Relaxed structures from a DFT study of Cu on Cd's site at the I2 stacking fault on (0001) in CdS (P63mc)

They can include metastable forms and reference structures, such as a clean host or a free molecule. Learned potentials proposed many of the starting structures, and made any amorphous part.

A guest at one site (Cd95CuS96, charge -1), relaxed in r2SCAN:
192
Lattice="12.4917 -7.2121 0 0 14.4242 0 -2.082 -1.202 27.0713" pbc="T T T"
Cu -0.002 0.001 0.016
S 0 0.001 2.347
S 6.243 -3.603 2.545
S 10.408 -3.616 2.54
S 4.154 0.008 2.54
S 8.327 0.001 2.547
S 2.083 3.596 2.54
S 6.248 3.609 2.545
S 10.42 3.612 2.54
S 0 7.21 2.545
S 4.164 7.213 2.547
S 8.337 7.22 2.54
S 2.071 10.824 2.54
Cd 10.482 -6.05 3.315
Cd 4.152 -2.396 3.348
Cd 2.01 1.162 3.315
Cd 0 4.796 3.348
Cd 8.339 4.816 3.348
Cd 0 12.105 3.315
Cd 8.336 -2.411 3.358
Cd 6.234 1.2 3.358
Cd 10.412 1.214 3.358
Cd 4.155 4.801 3.358
Cd 2.079 8.427 3.358
Cd 6.256 8.412 3.358
S 10.419 -6.014 5.894
S 4.165 -2.404 5.914
S 8.329 -2.404 5.92
S 2.074 1.198 5.894
S 6.245 1.202 5.921
S 10.41 1.204 5.92
S 0.001 4.81 5.914
S 4.163 4.808 5.921
S 8.328 4.808 5.914
S 2.083 8.416 5.92
S 6.247 8.414 5.92
S 0.001 12.031 5.894
Cd 6.245 -3.604 6.742
Cd 10.413 -3.617 6.73
Cd 0.001 0.001 6.746
Cd 4.152 0.004 6.731
Cd 8.328 0.001 6.744
Cd 2.079 3.595 6.731
Cd 6.247 3.607 6.742
Cd 10.419 3.615 6.73
Cd 0.001 7.211 6.742
Cd 4.164 7.213 6.744
Cd 8.34 7.216 6.73
Cd 2.074 10.827 6.73
S 6.247 -3.605 9.302
S 10.411 -3.606 9.294
S 0.001 0.001 9.304
S 4.162 0.001 9.294
S 8.328 0.001 9.303
S 2.082 3.604 9.294
S 6.246 3.606 9.301
S 10.413 3.607 9.293
S 0.001 7.213 9.302
S 4.165 7.212 9.303
S 8.33 7.214 9.293
S 2.082 10.819 9.294
Cd 10.41 -6.008 10.129
Cd 4.163 -2.403 10.128
Cd 8.331 -2.404 10.13
Cd 2.084 1.203 10.132
Cd 6.243 1.201 10.13
Cd 10.411 1.205 10.129
Cd 0.001 4.807 10.128
Cd 4.162 4.806 10.13
Cd 8.331 4.81 10.124
Cd 2.084 8.417 10.13
Cd 6.25 8.414 10.129
Cd 0.002 12.019 10.129
S 10.41 -6.008 12.684
S 4.167 -2.405 12.685
S 8.33 -2.402 12.686
S 2.083 1.202 12.688
S 6.244 1.201 12.686
S 10.411 1.203 12.686
S 0.001 4.81 12.685
S 4.162 4.806 12.686
S 8.328 4.808 12.681
S 2.085 8.414 12.686
S 6.248 8.414 12.686
S 0.002 12.019 12.684
Cd 8.329 -4.806 13.527
Cd 2.085 -1.203 13.526
Cd 6.247 -1.202 13.531
Cd 10.411 -1.2 13.531
Cd 0.001 2.406 13.526
Cd 4.164 2.404 13.534
Cd 8.327 2.404 13.524
Cd 2.082 6.011 13.531
Cd 6.246 6.008 13.524
Cd 10.41 6.01 13.521
Cd 0.003 9.615 13.527
Cd 4.167 9.616 13.531
S 8.328 -4.805 16.077
S 2.085 -1.204 16.076
S 6.246 -1.202 16.082
S 10.41 -1.201 16.083
S 0 2.408 16.076
S 4.164 2.404 16.085
S 8.325 2.403 16.075
S 2.082 6.01 16.082
S 6.244 6.008 16.075
S 10.41 6.01 16.07
S 0.003 9.615 16.077
S 4.165 9.616 16.083
Cd 6.247 -3.606 16.934
Cd 10.41 -3.607 16.934
Cd 0.001 0.001 16.917
Cd 4.163 -0.001 16.934
Cd 8.328 0.002 16.933
Cd 2.081 3.606 16.934
Cd 6.248 3.607 16.934
Cd 10.41 3.605 16.917
Cd 0.001 7.213 16.934
Cd 4.166 7.211 16.933
Cd 8.327 7.213 16.917
Cd 2.082 10.819 16.934
S 6.249 -3.607 19.479
S 10.409 -3.609 19.479
S 0 0.001 19.458
S 4.16 -0.003 19.479
S 8.327 0.005 19.478
S 2.077 3.605 19.479
S 6.248 3.608 19.479
S 10.409 3.605 19.458
S 0 7.216 19.479
S 4.167 7.21 19.478
S 8.326 7.213 19.458
S 2.079 10.82 19.479
Cd 8.329 -4.818 20.335
Cd 2.071 -1.198 20.335
Cd 6.245 -1.202 20.327
Cd 10.409 -1.202 20.323
Cd -0.003 2.394 20.335
Cd 4.164 2.405 20.323
Cd 8.335 2.411 20.335
Cd 2.082 6.01 20.327
Cd 6.255 6.014 20.335
Cd 10.409 6.01 20.311
Cd -0.009 9.623 20.335
Cd 4.163 9.616 20.323
S 10.408 6.011 22.833
S 8.327 -4.831 22.873
S 2.06 -1.191 22.873
S 6.245 -1.201 22.87
S 10.408 -1.204 22.865
S -0.002 2.382 22.873
S 4.165 2.406 22.865
S 8.346 2.417 22.873
S 2.081 6.011 22.87
S 6.265 6.021 22.873
S -0.021 9.629 22.873
S 4.16 9.618 22.865
Cd 6.253 -3.613 23.711
Cd 10.408 -3.615 23.707
Cd 4.152 -0.003 23.711
Cd 8.329 0.011 23.711
Cd 2.072 3.599 23.711
Cd 6.253 3.611 23.707
Cd -0.004 7.223 23.71
Cd 4.173 7.209 23.711
Cd 2.072 10.823 23.707
Cd -0.035 -0.019 23.795
Cd 10.408 3.646 23.795
Cd 8.361 7.193 23.795
S 10.408 -3.606 26.247
S 6.245 3.608 26.247
S 2.08 10.82 26.246
S 6.272 -3.621 26.253
S -0.177 -0.1 26.308
S 4.134 -0.014 26.253
S 8.327 0.033 26.254
S 2.053 3.591 26.253
S 10.408 3.809 26.307
S 8.501 7.112 26.308
S -0.002 7.245 26.253
S 4.19 7.198 26.254
Cd 8.353 -4.905 27.046
Cd 1.982 -1.175 27.046
Cd -0.028 2.306 27.046
Cd 8.398 2.478 27.046
Cd 6.343 6.037 27.046
Cd -0.074 9.69 27.046
Cd 4.164 -4.807 27.059
Cd 6.244 -1.201 27.061
Cd 10.409 -1.199 27.059
Cd 4.161 2.405 27.06
Cd 2.08 6.011 27.061
